Relaxed structures from a DFT study of the reaction O-H* + SiH3(NiPr2) → O-SiH3* + HNiPr2 (first ligand exchange) on Si(100)-(2×1), with one OH and one H on each dimer, and every OH on the same side of the row

They can include metastable forms, forms that only their symmetry keeps from distorting, and reference structures, such as a clean host or a free molecule. Many lattices were held, and may come from another functional. Learned potentials proposed many of the starting structures, and made any amorphous part.

A slab (26 H, 4 O and 57 Si atoms), relaxed in r2SCAN+rVV10 with the first 32 atoms held:
87
Lattice="10.8715 0 0 0 10.8715 0 0 0 30" pbc="T T F"
H 0.806 0.806 6.006
H 6.239 0.804 6
H 1.912 1.912 6.006
H 7.35 1.914 6
H 3.524 3.524 6.006
H 8.957 3.522 6
H 4.63 4.63 6.006
H 10.068 4.632 6
H 0.804 6.239 6
H 6.242 6.242 6.006
H 7.348 7.348 6.006
H 1.914 7.35 6
H 3.522 8.957 6
H 8.959 8.959 6.006
H 4.632 10.068 6
H 10.066 10.066 6.006
Si 0 0 6.928
Si 5.436 0 6.928
Si 2.718 2.718 6.928
Si 8.154 2.718 6.928
Si 0 5.436 6.928
Si 5.436 5.436 6.928
Si 2.718 8.154 6.928
Si 8.154 8.154 6.928
Si 4.077 1.359 8.287
Si 9.513 1.359 8.287
Si 1.359 4.077 8.287
Si 6.795 4.077 8.287
Si 4.077 6.795 8.287
Si 9.513 6.795 8.287
Si 1.359 9.513 8.287
Si 6.795 9.513 8.287
Si 8.131 0.025 9.642
Si 5.457 2.699 9.641
Si 10.849 2.74 9.645
Si 8.18 5.408 9.64
Si 2.696 5.458 9.643
Si 0.024 8.132 9.641
Si 5.413 8.177 9.641
Si 2.733 10.855 9.645
Si 1.352 1.363 10.933
Si 4.076 4.077 10.921
Si 6.795 6.788 10.907
Si 9.515 9.515 10.915
Si 6.797 1.367 11.076
Si 9.514 4.072 11.084
Si 1.359 6.795 11.078
Si 4.073 9.515 11.072
Si 2.725 2.716 12.247
Si 5.451 5.425 12.234
Si 8.169 8.133 12.215
Si 10.868 10.864 12.252
Si 5.435 0.006 12.46
Si 8.158 2.712 12.488
Si 0.007 5.429 12.477
Si 2.721 8.152 12.472
Si 9.571 1.274 13.749
Si 4.018 1.43 13.728
Si 1.439 4.009 13.737
Si 6.731 4.145 13.734
Si 4.153 6.718 13.704
Si 9.448 6.858 13.717
Si 6.865 9.428 13.669
Si 1.295 9.577 13.728
Si 2.23 0.494 14.939
Si 0.521 2.2 14.94
Si 4.935 3.226 14.945
Si 7.647 5.955 14.93
Si 5.933 7.664 14.919
Si 10.372 8.648 14.932
Si 8.625 10.319 14.937
Si 3.226 4.946 14.956
H 2.589 0.131 16.342
H 5.306 2.851 16.343
H 8.01 5.615 16.339
H 10.725 8.277 16.336
O 5.436 8.096 16.449
O 0.116 2.608 16.492
H 8.441 2.91 16.525
O 2.755 5.401 16.482
O 7.991 10.572 16.461
H 3.322 6.05 16.912
H 5.977 8.771 16.877
H 8.566 0.089 17.131
Si 9.638 2.771 17.394
H 9.462 1.544 18.225
H 9.773 3.939 18.289

A free molecule (6 C, 15 H and 1 N atoms), relaxed in r2SCAN+rVV10:
22
pbc="F F F"
H 0.378 -1.312 -0.677
C 0.194 2.009 -0.559
C 0.885 0.653 -0.594
C 1.695 0.492 -1.872
N -0.102 -0.425 -0.542
C -0.932 -0.525 0.661
C -1.806 -1.762 0.524
C -0.151 -0.555 1.975
H -0.532 2.08 -1.375
H -0.334 2.178 0.382
H 0.929 2.811 -0.673
H 1.587 0.608 0.259
H 1.041 0.568 -2.745
H 2.19 -0.484 -1.903
H 2.468 1.261 -1.943
H -1.589 0.354 0.67
H -1.189 -2.668 0.523
H -2.369 -1.733 -0.411
H -2.508 -1.843 1.358
H 0.552 -1.396 1.983
H 0.421 0.363 2.134
H -0.828 -0.675 2.825
